Relaxed structures from a DFT study of (3-aminopropyl)triethoxysilane adsorbed on bare RuO2(110)

They can include metastable forms and reference structures, such as a clean host or a free molecule. Learned potentials proposed many of the starting structures, and made any amorphous part.

A slab (C9H23NO75Ru36Si, net moment 10.3 μB), relaxed in r2SCAN+rVV10 with the first 36 atoms held:
145
Lattice="11.253 0 0 -4.1649 10.4539 0 0 0 33" pbc="T T F"
O 0 0 5
O 8.683 1.742 5
O 6.114 3.484 5
O 3.544 5.227 5
O 0.975 6.969 5
O -1.594 8.711 5
O 2.367 0.725 6.229
Ru 4.341 0.871 6.229
Ru 9.967 0.871 6.229
O 6.316 1.017 6.229
O -0.202 2.467 6.229
Ru 1.772 2.613 6.229
Ru 7.398 2.613 6.229
O 3.747 2.759 6.229
O 8.481 4.21 6.229
Ru -0.797 4.356 6.229
Ru 4.829 4.356 6.229
O 1.177 4.501 6.229
O 5.911 5.952 6.229
Ru 2.26 6.098 6.229
Ru 7.886 6.098 6.229
O -1.392 6.244 6.229
O 3.342 7.694 6.229
Ru -0.31 7.84 6.229
Ru 5.316 7.84 6.229
O 7.29 7.986 6.229
O 0.773 9.436 6.229
Ru -2.879 9.582 6.229
Ru 2.747 9.582 6.229
O 4.721 9.728 6.229
O 0 0 7.457
O 8.683 1.742 7.457
O 6.114 3.484 7.457
O 3.544 5.227 7.457
O 0.975 6.969 7.457
O -1.594 8.711 7.457
O 4.345 0.873 8.099
O 1.773 2.617 8.101
O -0.795 4.359 8.102
O 7.884 6.103 8.109
O 5.316 7.844 8.112
O 2.754 9.582 8.107
Ru 5.632 0 9.325
Ru 3.059 1.744 9.315
Ru 0.477 3.494 9.331
Ru -2.074 5.224 9.332
Ru 6.598 6.973 9.338
Ru 4.037 8.711 9.344
Ru 0.004 0.004 9.41
O 1.978 0.148 9.369
O 6.711 1.598 9.379
Ru 8.685 1.745 9.414
O -0.595 1.891 9.373
O 4.142 3.34 9.377
Ru 6.117 3.486 9.412
O 8.091 3.632 9.37
O 1.569 5.085 9.382
Ru 3.546 5.228 9.411
O 5.519 5.375 9.376
O -0.998 6.824 9.379
Ru 0.976 6.973 9.412
O 2.952 7.117 9.382
O 7.685 8.569 9.382
Ru -1.593 8.714 9.409
O 0.382 8.861 9.372
O 5.117 10.31 9.386
O 4.345 0.874 10.56
O 1.768 2.615 10.55
O -0.801 4.341 10.583
O 7.885 6.09 10.557
O 5.319 7.843 10.603
O 2.742 9.592 10.572
O 0.023 0.025 11.336
O 8.687 1.757 11.341
O 6.122 3.488 11.341
O 3.55 5.22 11.338
O 0.98 6.986 11.338
O -1.583 8.73 11.336
Ru 4.351 0.879 12.409
Ru 1.788 2.615 12.398
Ru 7.892 6.112 12.416
Ru 2.76 9.591 12.432
Ru -0.792 4.371 12.498
O -1.394 6.248 12.535
Ru 5.315 7.848 12.492
O 4.724 9.728 12.548
O 2.391 0.748 12.636
Ru 9.979 0.878 12.634
O 6.31 1.014 12.615
O -0.169 2.488 12.636
O 3.747 2.747 12.625
O 8.498 4.235 12.592
Ru 4.845 4.364 12.648
O 1.189 4.484 12.584
O 5.923 5.973 12.567
Ru 2.264 6.101 12.62
O 3.348 7.713 12.566
Ru -0.31 7.853 12.645
O 7.279 7.991 12.551
O 0.784 9.466 12.616
Ru -2.876 9.587 12.647
Ru 7.408 2.628 12.655
O 8.696 1.754 13.779
O 6.135 3.51 13.794
O 3.552 5.229 13.763
O 0.959 6.958 13.784
O -1.601 8.696 13.782
O 7.087 10.443 13.76
H 8.373 6.975 14.304
H 7.275 5.478 14.501
H 2.469 9.296 14.47
N -0.631 4.545 14.642
H -0.145 5.444 14.745
O 5.249 7.795 14.747
H 0.057 3.827 14.854
H 4.05 10.111 14.873
C 7.816 6.31 14.987
H 3.291 7.19 15.013
H 8.78 3.703 15.197
C 3.328 9.354 15.174
C 3.936 7.981 15.39
C -1.756 4.413 15.612
H 4.69 5.229 15.732
Si 6.501 7.345 15.8
H 10.282 0.64 15.943
C 8.817 5.723 16
H 2.845 9.706 16.089
H -1.684 6.482 16.242
H -1.348 3.969 16.524
H 4.085 7.81 16.456
O 7.188 8.636 16.476
H 5.969 4.422 16.642
H 0.637 0.761 16.652
C 5.193 5.193 16.705
C 10.849 0.516 16.866
H 8.287 5.516 16.935
O 5.822 6.457 16.992
C 6.582 9.555 17.389
H 10.466 1.212 17.618
H 3.744 3.901 17.611
H 5.535 9.284 17.569
C 4.204 4.873 17.799
H 3.413 5.625 17.834
H 7.108 9.455 18.343
H 4.697 4.845 18.771

A slab (C9H23NO75Ru36Si, net moment 10.3 μB), relaxed in r2SCAN+rVV10 with the first 36 atoms held:
145
Lattice="11.253 0 0 -4.1649 10.4539 0 0 0 33" pbc="T T F"
O 0 0 5
O 8.683 1.742 5
O 6.114 3.484 5
O 3.544 5.227 5
O 0.975 6.969 5
O -1.594 8.711 5
O 2.367 0.725 6.229
Ru 4.341 0.871 6.229
Ru 9.967 0.871 6.229
O 6.316 1.017 6.229
O -0.202 2.467 6.229
Ru 1.772 2.613 6.229
Ru 7.398 2.613 6.229
O 3.747 2.759 6.229
O 8.481 4.21 6.229
Ru -0.797 4.356 6.229
Ru 4.829 4.356 6.229
O 1.177 4.501 6.229
O 5.911 5.952 6.229
Ru 2.26 6.098 6.229
Ru 7.886 6.098 6.229
O -1.392 6.244 6.229
O 3.342 7.694 6.229
Ru -0.31 7.84 6.229
Ru 5.316 7.84 6.229
O 7.29 7.986 6.229
O 0.773 9.436 6.229
Ru -2.879 9.582 6.229
Ru 2.747 9.582 6.229
O 4.721 9.728 6.229
O 0 0 7.457
O 8.683 1.742 7.457
O 6.114 3.484 7.457
O 3.544 5.227 7.457
O 0.975 6.969 7.457
O -1.594 8.711 7.457
O 4.343 0.875 8.101
O 1.775 2.617 8.102
O -0.799 4.361 8.109
O 7.885 6.102 8.112
O 5.323 7.84 8.107
O 2.751 9.585 8.099
Ru 5.629 0.002 9.314
Ru 3.047 1.752 9.33
Ru 0.495 3.481 9.332
Ru -2.085 5.231 9.338
Ru 6.607 6.97 9.344
Ru 4.037 8.711 9.326
Ru 0.002 0.003 9.413
O 1.975 0.149 9.372
O 6.711 1.598 9.378
Ru 8.686 1.744 9.412
O -0.593 1.889 9.37
O 4.139 3.342 9.382
Ru 6.115 3.486 9.41
O 8.089 3.632 9.376
O 1.572 5.082 9.38
Ru 3.546 5.231 9.412
O 5.522 5.375 9.38
O -0.998 6.826 9.383
Ru 0.977 6.972 9.41
O 2.951 7.118 9.373
O 7.687 8.568 9.386
Ru -1.591 8.716 9.41
O 0.383 8.86 9.369
O 5.116 10.31 9.379
O 4.338 0.872 10.55
O 1.768 2.598 10.582
O -0.799 4.346 10.556
O 7.888 6.099 10.602
O 5.312 7.85 10.572
O 2.75 9.585 10.56
O 0.005 0.015 11.341
O 8.692 1.747 11.342
O 6.12 3.479 11.338
O 3.552 5.243 11.339
O 0.985 6.988 11.338
O -1.572 8.738 11.336
Ru 4.358 0.873 12.397
Ru -0.79 4.368 12.416
Ru 5.328 7.848 12.433
Ru 2.755 9.591 12.41
Ru 1.779 2.628 12.497
O 1.177 4.505 12.533
Ru 7.885 6.107 12.491
O -1.405 6.249 12.547
O 7.294 7.986 12.543
O 2.402 0.745 12.637
O 6.317 1.006 12.624
O -0.184 2.492 12.593
Ru 7.413 2.624 12.647
O 3.761 2.742 12.582
O 8.493 4.232 12.571
Ru 4.836 4.361 12.625
O 5.92 5.97 12.566
Ru 2.259 6.109 12.643
O 3.351 7.724 12.611
Ru -0.307 7.844 12.647
O 0.795 9.46 12.642
Ru -2.869 9.59 12.636
O 4.714 9.725 12.614
Ru 9.978 0.885 12.654
O 0.013 0.009 13.78
O 8.702 1.767 13.791
O 6.121 3.491 13.766
O 3.534 5.217 13.784
O 0.965 6.951 13.779
O -1.6 8.701 13.765
H -0.353 5.179 14.269
H 4.997 7.47 14.432
H -1.416 3.663 14.528
N 1.961 2.799 14.638
H 2.457 3.693 14.736
O 7.82 6.081 14.744
H 2.644 2.073 14.841
H 6.537 8.393 14.805
C -0.885 4.518 14.978
H 5.888 5.443 15.116
C 5.852 7.611 15.128
H 0.137 1.951 15.234
C 6.521 6.278 15.414
C 0.849 2.682 15.623
H 7.24 3.506 15.752
Si -2.18 5.587 15.782
H -0.353 9.226 15.934
C 0.162 3.996 15.98
H 5.351 7.976 16.028
H -2.692 8.457 15.99
H 0.909 4.776 16.159
O -1.435 6.87 16.407
H 9.172 2.131 16.459
H 1.272 2.268 16.544
H 6.71 6.198 16.484
C 7.588 3.559 16.789
C -1.992 8.135 16.766
H -0.332 3.825 16.941
C -0.872 9.141 16.89
O 8.395 4.733 16.995
H 7.684 1.442 17.088
C 8.349 2.305 17.154
H -1.277 10.118 17.162
H 6.706 3.673 17.427
H -2.532 8.028 17.715
H -0.159 8.835 17.657
H 8.739 2.372 18.171

A slab (C9H23NO75Ru36Si, net moment 9.7 μB), relaxed in r2SCAN+rVV10 with the first 36 atoms held:
145
Lattice="11.253 0 0 -4.1649 10.4539 0 0 0 33" pbc="T T F"
O 0 0 5
O 8.683 1.742 5
O 6.114 3.484 5
O 3.544 5.227 5
O 0.975 6.969 5
O -1.594 8.711 5
O 2.367 0.725 6.229
Ru 4.341 0.871 6.229
Ru 9.967 0.871 6.229
O 6.316 1.017 6.229
O -0.202 2.467 6.229
Ru 1.772 2.613 6.229
Ru 7.398 2.613 6.229
O 3.747 2.759 6.229
O 8.481 4.21 6.229
Ru -0.797 4.356 6.229
Ru 4.829 4.356 6.229
O 1.177 4.501 6.229
O 5.911 5.952 6.229
Ru 2.26 6.098 6.229
Ru 7.886 6.098 6.229
O -1.392 6.244 6.229
O 3.342 7.694 6.229
Ru -0.31 7.84 6.229
Ru 5.316 7.84 6.229
O 7.29 7.986 6.229
O 0.773 9.436 6.229
Ru -2.879 9.582 6.229
Ru 2.747 9.582 6.229
O 4.721 9.728 6.229
O 0 0 7.457
O 8.683 1.742 7.457
O 6.114 3.484 7.457
O 3.544 5.227 7.457
O 0.975 6.969 7.457
O -1.594 8.711 7.457
O 4.354 0.882 8.115
O 1.787 2.62 8.105
O -0.797 4.367 8.101
O 7.889 6.104 8.099
O 5.321 7.847 8.106
O 2.749 9.595 8.108
Ru 3.07 1.744 9.344
Ru 0.492 3.491 9.314
Ru 9.16 5.242 9.332
Ru 6.618 6.965 9.332
Ru 4.03 8.721 9.327
Ru 0.013 0.004 9.401
Ru 5.629 0.01 9.353
O 1.986 0.152 9.361
O 6.715 1.601 9.399
Ru 8.693 1.748 9.409
O -0.586 1.893 9.357
O 4.143 3.346 9.399
Ru 6.12 3.493 9.419
O 8.094 3.638 9.369
O 1.573 5.092 9.389
Ru 3.548 5.239 9.416
O 5.525 5.38 9.373
O -0.998 6.831 9.382
Ru 0.977 6.982 9.412
O 2.949 7.126 9.366
O 7.694 8.568 9.379
Ru -1.586 8.719 9.411
O 0.385 8.867 9.364
O 5.122 10.313 9.386
O -0.802 4.362 10.548
O 5.322 7.835 10.546
O 4.339 0.846 10.614
O 1.755 2.618 10.552
O 7.891 6.103 10.598
O 2.74 9.572 10.589
O 0.051 0.02 11.32
O 8.733 1.769 11.329
O 6.15 3.528 11.335
O 3.552 5.301 11.344
O 0.986 7.036 11.342
O -1.567 8.737 11.338
Ru 1.786 2.658 12.409
O 3.743 2.822 12.405
Ru -0.788 4.389 12.396
Ru 5.33 7.866 12.393
Ru 4.372 0.963 12.516
O 6.34 1.048 12.515
Ru 7.896 6.12 12.519
Ru 2.767 9.631 12.457
O 4.755 9.733 12.542
O 2.4 0.791 12.572
Ru 10.02 0.89 12.639
O -0.171 2.522 12.617
Ru 7.431 2.62 12.597
O 8.502 4.236 12.614
Ru 4.826 4.379 12.588
O 1.161 4.536 12.566
O 5.915 5.984 12.641
O -1.376 6.252 12.62
O 7.283 8.007 12.606
Ru -2.852 9.616 12.639
Ru 2.26 6.146 12.673
O 3.378 7.75 12.653
Ru -0.283 7.886 12.673
O 0.795 9.524 12.679
O 8.753 1.728 13.713
O 3.493 5.23 13.749
O 0.045 0.018 13.782
O 6.025 3.313 13.842
O 0.979 7.012 13.811
O -1.599 8.719 13.804
H 2.283 3.005 14.392
H 3.422 10.043 14.404
H 2.776 0.331 14.747
O 4.389 1.592 14.676
N 7.832 6.234 14.66
H 6.889 6.573 14.841
H 8.159 4.161 14.95
H -2.789 7.008 14.873
H 1.699 9.932 15.006
C 3.131 1.198 15.292
H 1.099 1.961 15.285
C 2.124 2.332 15.265
H 5.318 5.181 15.263
C 2.753 9.925 15.28
Si 5.548 2.659 15.523
O 7.006 1.89 15.638
C 8.092 5.063 15.556
H 2.991 8.96 15.735
H 9.063 5.222 16.03
H 2.279 3.03 16.092
C 5.612 4.509 16.073
C 7.257 0.631 16.213
H 3.327 0.902 16.318
H 8.322 0.599 16.462
C 7.005 4.904 16.613
H 4.879 4.678 16.866
O 4.865 2.11 17.002
H 6.68 0.497 17.135
H 6.93 5.844 17.178
H 7.364 4.154 17.323
H 6.439 2.311 18.332
C 5.345 2.433 18.281
H 5.138 3.484 18.527
H 4.903 0.486 19.095
C 4.682 1.534 19.305
H 3.599 1.664 19.276
H 5.032 1.768 20.313

A slab (C9H23NO75Ru36Si, net moment 9.2 μB), relaxed in r2SCAN+rVV10 with the first 36 atoms held:
145
Lattice="11.253 0 0 -4.1649 10.4539 0 0 0 33" pbc="T T F"
O 0 0 5
O 8.683 1.742 5
O 6.114 3.484 5
O 3.544 5.227 5
O 0.975 6.969 5
O -1.594 8.711 5
O 2.367 0.725 6.229
Ru 4.341 0.871 6.229
Ru 9.967 0.871 6.229
O 6.316 1.017 6.229
O -0.202 2.467 6.229
Ru 1.772 2.613 6.229
Ru 7.398 2.613 6.229
O 3.747 2.759 6.229
O 8.481 4.21 6.229
Ru -0.797 4.356 6.229
Ru 4.829 4.356 6.229
O 1.177 4.501 6.229
O 5.911 5.952 6.229
Ru 2.26 6.098 6.229
Ru 7.886 6.098 6.229
O -1.392 6.244 6.229
O 3.342 7.694 6.229
Ru -0.31 7.84 6.229
Ru 5.316 7.84 6.229
O 7.29 7.986 6.229
O 0.773 9.436 6.229
Ru -2.879 9.582 6.229
Ru 2.747 9.582 6.229
O 4.721 9.728 6.229
O 0 0 7.457
O 8.683 1.742 7.457
O 6.114 3.484 7.457
O 3.544 5.227 7.457
O 0.975 6.969 7.457
O -1.594 8.711 7.457
O 4.342 0.87 8.1
O 1.775 2.609 8.101
O -0.807 4.356 8.104
O 7.88 6.094 8.111
O 5.316 7.831 8.104
O 2.749 9.579 8.105
Ru 5.623 0.002 9.325
Ru 3.064 1.737 9.327
Ru 0.481 3.484 9.316
Ru 9.154 5.232 9.342
Ru 6.6 6.963 9.348
Ru 4.047 8.698 9.332
O 1.975 0.145 9.372
O 6.705 1.595 9.383
Ru 8.679 1.738 9.413
O -0.598 1.884 9.381
O 4.137 3.335 9.382
Ru 6.11 3.481 9.434
O 8.084 3.628 9.393
O 1.566 5.079 9.369
Ru 3.543 5.223 9.409
O 5.516 5.371 9.391
O -1.006 6.822 9.369
Ru 0.97 6.968 9.399
O 2.949 7.112 9.38
O 7.68 8.56 9.364
Ru -1.6 8.711 9.405
O 0.375 8.858 9.374
O 5.116 10.303 9.373
Ru 7.088 10.449 9.411
O 1.769 2.609 10.545
O 2.755 9.588 10.541
O 4.345 0.873 10.585
O -0.792 4.34 10.557
O 7.873 6.104 10.605
O 5.33 7.849 10.598
O 3.527 5.229 11.345
O 0.957 6.969 11.315
O -1.615 8.717 11.328
O 7.083 10.422 11.336
O 8.679 1.7 11.353
O 6.095 3.468 11.363
Ru 1.765 2.605 12.394
Ru -0.802 4.341 12.416
Ru 2.73 9.586 12.387
Ru 4.323 0.864 12.455
O 8.499 4.159 12.456
O -1.401 6.225 12.502
Ru 5.299 7.826 12.515
O 2.352 0.74 12.592
O 6.304 1.006 12.632
O -0.182 2.461 12.6
Ru 7.428 2.589 12.6
O 3.721 2.764 12.592
Ru 4.792 4.379 12.599
O 1.169 4.473 12.579
O 5.905 5.935 12.597
Ru 2.219 6.109 12.644
Ru 7.895 6.061 12.555
O 3.31 7.72 12.562
Ru -0.328 7.836 12.61
O 0.779 9.442 12.568
O 4.688 9.704 12.636
Ru 9.979 0.842 12.679
O 7.27 7.948 12.653
Ru -2.902 9.561 12.658
O 8.731 1.708 13.772
O 3.477 5.28 13.775
O 0.944 6.971 13.775
O -1.597 8.704 13.764
O 7.083 10.427 13.813
O 6.133 3.537 13.955
H -0.284 4.995 14.324
H 4.021 1.31 14.415
O 8.026 5.815 14.46
H 4.442 6.769 14.617
N 4.972 7.649 14.631
H 9.618 3.765 14.702
H 4.31 8.377 14.883
H 0.235 10.023 14.864
C -1.101 4.671 15
H -1.546 6.788 15.139
H 6.979 7.326 15.079
C 4.276 0.59 15.223
H 6.38 1.036 15.276
C -2.066 5.83 15.256
Si 6.166 3.713 15.595
C 6.075 7.579 15.619
H 4.324 5.259 15.825
H 3.386 0.623 15.855
C 5.495 1.138 15.92
H -0.545 4.409 15.905
H 6.208 8.578 16.038
O 7.708 3.47 16.071
O 5.267 2.496 16.263
H 8.84 5.758 16.293
H 9.868 1.937 16.417
C 5.275 5.172 16.362
H 8.452 0.9 16.465
C 5.829 6.562 16.734
H 5.689 0.574 16.84
C 9.002 1.663 17.019
C 8.124 2.867 17.29
H 4.977 4.705 17.31
H 6.774 6.454 17.275
H 5.123 6.999 17.452
H 7.253 2.579 17.891
H 8.682 3.62 17.861
H 9.349 1.234 17.962

The free adsorbate (C9H23NO3Si), relaxed in r2SCAN+rVV10:
37
C9H23NO3Si
N 3.621 -1.503 -1.955
C 3.105 -2.174 -0.762
C 2.046 -1.316 -0.08
C 0.814 -1.062 -0.952
Si -0.435 0.047 -0.171
O -1.705 0.126 -1.202
C -2.807 1.005 -0.991
C -2.652 2.267 -1.813
O -0.966 -0.448 1.303
C -1.875 -1.525 1.502
C -1.142 -2.814 1.808
O 0.264 1.495 0.108
C -0.111 2.447 1.098
C 1.012 3.442 1.275
H 4.282 -2.097 -2.441
H 4.127 -0.666 -1.688
H 2.653 -3.118 -1.082
H 3.886 -2.425 -0.028
H 1.755 -1.8 0.857
H 2.498 -0.358 0.203
H 0.332 -2.013 -1.209
H 1.125 -0.625 -1.905
H -3.713 0.467 -1.283
H -2.904 1.248 0.076
H -2.58 2.02 -2.872
H -1.745 2.802 -1.527
H -3.508 2.928 -1.666
H -2.515 -1.647 0.62
H -2.521 -1.249 2.341
H -0.498 -2.687 2.679
H -0.521 -3.12 0.964
H -1.853 -3.617 2.017
H -1.026 2.964 0.779
H -0.331 1.933 2.038
H 1.92 2.935 1.605
H 0.742 4.192 2.021
H 1.226 3.949 0.334

A slab (C9H23NO75Ru36Si, net moment 2.2 μB), relaxed in rev-vdW-DF2 with the first 36 atoms held:
145
Lattice="11.316 0 0 -4.1882 10.5124 0 0 0 33.1848" pbc="T T F"
O 0 0 5.028
O 8.732 1.752 5.028
O 6.148 3.503 5.028
O 3.564 5.256 5.028
O 0.981 7.008 5.028
O -1.603 8.76 5.028
O 2.38 0.729 6.264
Ru 4.365 0.876 6.264
Ru 10.023 0.876 6.264
O 6.351 1.023 6.264
O -0.203 2.481 6.264
Ru 1.782 2.628 6.264
Ru 7.439 2.628 6.264
O 3.768 2.775 6.264
O 8.528 4.234 6.264
Ru -0.802 4.38 6.264
Ru 4.856 4.38 6.264
O 1.184 4.526 6.264
O 5.944 5.985 6.264
Ru 2.273 6.132 6.264
Ru 7.93 6.132 6.264
O -1.4 6.279 6.264
O 3.361 7.737 6.264
Ru -0.312 7.884 6.264
Ru 5.346 7.884 6.264
O 7.331 8.031 6.264
O 0.777 9.489 6.264
Ru -2.895 9.636 6.264
Ru 2.762 9.636 6.264
O 4.747 9.783 6.264
O 0 0 7.499
O 8.732 1.752 7.499
O 6.148 3.503 7.499
O 3.564 5.256 7.499
O 0.981 7.008 7.499
O -1.603 8.76 7.499
O 4.367 0.878 8.159
O 1.784 2.63 8.158
O -0.806 4.385 8.165
O 7.932 6.139 8.168
O 5.354 7.886 8.163
O 2.767 9.642 8.157
Ru 5.66 0.003 9.367
O 1.981 0.141 9.422
O 6.751 1.618 9.434
Ru 3.065 1.76 9.376
O -0.602 1.893 9.42
O 4.167 3.366 9.427
Ru 0.497 3.5 9.374
O 8.126 3.648 9.428
O 1.584 5.116 9.425
Ru -2.097 5.261 9.384
Ru 3.566 5.26 9.44
O 5.55 5.4 9.423
O -0.995 6.87 9.437
Ru 6.645 7.01 9.387
O 2.963 7.153 9.419
O 7.737 8.623 9.437
Ru 4.058 8.763 9.373
O 0.383 8.9 9.423
O 5.15 10.377 9.432
Ru 0.002 0.002 9.457
Ru 8.733 1.756 9.454
Ru 6.147 3.508 9.461
Ru 0.985 7.009 9.461
Ru -1.598 8.764 9.452
O 4.361 0.878 10.588
O 1.774 2.611 10.611
O -0.801 4.372 10.59
O 7.932 6.136 10.637
O 5.345 7.898 10.604
O 2.765 9.638 10.598
O 0.013 0.015 11.391
O 8.74 1.767 11.389
O 6.158 3.507 11.398
O 3.575 5.272 11.362
O 0.989 7.028 11.398
O -1.575 8.782 11.384
Ru 4.386 0.887 12.462
Ru 1.792 2.648 12.547
Ru -0.786 4.399 12.473
Ru 7.931 6.145 12.549
Ru 5.37 7.898 12.488
Ru 2.78 9.644 12.474
O 6.352 1.01 12.621
O -0.182 2.515 12.62
O 3.772 2.765 12.588
O 8.549 4.267 12.599
O 1.197 4.528 12.556
O 5.953 6.013 12.597
O -1.412 6.28 12.58
O 3.388 7.763 12.626
O 7.344 8.029 12.578
O 0.81 9.524 12.645
O 4.745 9.784 12.624
O 2.422 0.761 12.651
Ru 10.031 0.901 12.689
Ru 7.454 2.647 12.678
Ru 4.827 4.417 12.678
Ru 2.323 6.119 12.688
Ru -0.3 7.89 12.681
Ru -2.874 9.648 12.678
O 0.019 0.017 13.796
O 8.748 1.781 13.834
O 6.139 3.523 13.758
O 0.992 6.986 13.761
O -1.6 8.756 13.805
O 3.547 5.226 13.94
H -0.375 5.172 14.319
H 5.066 7.563 14.467
H -1.44 3.637 14.596
N 1.988 2.833 14.689
H 2.475 3.747 14.788
O 7.86 6.106 14.81
H 2.693 2.116 14.897
H 6.626 8.459 14.901
C -0.905 4.502 15.043
H 5.898 5.501 15.162
C 5.916 7.676 15.194
H 0.174 1.936 15.288
C 6.554 6.324 15.474
C 0.876 2.689 15.677
H 7.218 3.498 15.823
Si -2.205 5.576 15.856
C 0.156 3.99 16.042
H -0.282 9.189 16.016
H 5.385 8.034 16.091
H -2.651 8.479 16.076
H 0.893 4.79 16.233
H 9.132 2.074 16.532
O -1.435 6.848 16.503
H 1.312 2.281 16.605
H 6.733 6.229 16.553
C 7.575 3.549 16.866
C -1.956 8.137 16.86
H -0.34 3.799 17.007
C -0.804 9.113 16.981
O 8.407 4.716 17.066
H 7.622 1.423 17.186
C 8.314 2.278 17.237
H -1.185 10.108 17.259
H 6.692 3.684 17.513
H -2.504 8.048 17.815
H -0.091 8.784 17.75
H 8.716 2.343 18.259

A slab (C9H23NO75Ru36Si, net moment 7.9 μB), relaxed in vdW-DF2 with the first 36 atoms held:
145
Lattice="11.6063 0 0 -4.2956 10.7821 0 0 0 34.0362" pbc="T T F"
O 0 0 5.157
O 8.956 1.797 5.157
O 6.306 3.593 5.157
O 3.655 5.391 5.157
O 1.006 7.188 5.157
O -1.644 8.985 5.157
O 2.441 0.748 6.425
Ru 4.477 0.898 6.425
Ru 10.28 0.898 6.425
O 6.514 1.049 6.425
O -0.208 2.545 6.425
Ru 1.828 2.695 6.425
Ru 7.63 2.695 6.425
O 3.865 2.846 6.425
O 8.747 4.342 6.425
Ru -0.822 4.493 6.425
Ru 4.981 4.493 6.425
O 1.214 4.642 6.425
O 6.097 6.139 6.425
Ru 2.331 6.29 6.425
Ru 8.134 6.29 6.425
O -1.436 6.44 6.425
O 3.447 7.936 6.425
Ru -0.32 8.086 6.425
Ru 5.483 8.086 6.425
O 7.519 8.237 6.425
O 0.797 9.732 6.425
Ru -2.969 9.883 6.425
Ru 2.833 9.883 6.425
O 4.869 10.034 6.425
O 0 0 7.691
O 8.956 1.797 7.691
O 6.306 3.593 7.691
O 3.655 5.391 7.691
O 1.006 7.188 7.691
O -1.644 8.985 7.691
O 4.479 0.902 8.369
O 1.831 2.697 8.369
O -0.825 4.497 8.373
O 8.133 6.293 8.38
O 5.489 8.085 8.372
O 2.835 9.885 8.366
Ru 5.804 0.001 9.611
Ru 3.142 1.806 9.625
Ru 0.512 3.588 9.62
Ru 9.454 5.396 9.629
Ru 6.815 7.185 9.636
Ru 4.16 8.985 9.617
Ru 0.002 0 9.698
O 2.033 0.148 9.666
O 6.924 1.652 9.672
Ru 8.958 1.798 9.697
O -0.614 1.943 9.664
O 4.271 3.451 9.675
Ru 6.307 3.594 9.697
O 8.339 3.742 9.67
O 1.625 5.244 9.672
Ru 3.658 5.394 9.698
O 5.692 5.538 9.673
O -1.028 7.044 9.676
Ru 1.006 7.19 9.697
O 3.04 7.336 9.667
O 7.931 8.839 9.678
Ru -1.643 8.988 9.697
O 0.39 9.133 9.665
O 5.279 10.637 9.672
O 4.473 0.899 10.871
O 1.824 2.682 10.901
O -0.822 4.486 10.864
O 8.133 6.293 10.931
O 5.478 8.089 10.882
O 2.834 9.884 10.882
O 0.009 0.008 11.678
O 8.963 1.802 11.677
O 6.311 3.594 11.676
O 3.666 5.404 11.678
O 1.014 7.204 11.677
O -1.63 9.004 11.676
Ru 4.491 0.902 12.784
Ru -0.814 4.503 12.775
Ru 5.501 8.094 12.799
Ru 2.845 9.888 12.8
O -0.192 2.575 12.95
Ru 1.832 2.715 12.888
O 3.871 2.824 12.946
O 8.769 4.363 12.938
O 1.208 4.645 12.902
Ru 8.139 6.292 12.893
O -1.444 6.432 12.927
O 7.518 8.227 12.94
O 2.477 0.777 12.994
Ru 10.291 0.909 13.021
O 6.507 1.031 12.964
Ru 7.642 2.703 13.017
Ru 4.986 4.497 13.008
O 6.11 6.164 12.956
Ru 2.336 6.301 13.021
O 3.471 7.965 12.975
Ru -0.314 8.09 13.02
O 0.822 9.763 12.981
Ru -2.961 9.893 13.019
O 4.865 10.022 12.959
O 0.016 0.019 14.167
O 8.963 1.802 14.168
O 6.312 3.598 14.152
O 3.639 5.368 14.181
O 1.007 7.184 14.161
O -1.645 8.982 14.151
H -0.46 5.16 14.782
H 5.546 7.988 14.995
N 1.999 2.901 15.11
H 10.118 3.672 15.089
H 2.451 3.815 15.232
H 2.717 2.207 15.318
O 8.112 6.201 15.308
C -0.966 4.526 15.531
H 6.084 5.732 15.543
H 0.191 1.968 15.708
H 7.066 8.618 15.676
C 6.271 7.891 15.823
C 6.776 6.453 15.97
C 0.872 2.715 16.113
H 7.355 3.543 16.326
Si 9.343 5.613 16.366
H 0.033 8.966 16.417
C 0.128 4.009 16.515
H -2.426 8.592 16.464
H 0.848 4.81 16.712
H 5.7 8.169 16.712
H 9.286 2.067 16.89
H 1.32 2.296 17.019
H 6.905 6.226 17.026
O -1.454 6.845 17.067
C 7.753 3.545 17.344
C -1.804 8.243 17.29
C -0.518 9.062 17.354
H -0.349 3.786 17.474
H -0.761 10.117 17.513
H 7.809 1.406 17.582
C 8.507 2.247 17.632
O 8.615 4.72 17.553
H 6.917 3.666 18.037
H -2.366 8.31 18.227
H 0.116 8.723 18.176
H 8.951 2.272 18.63
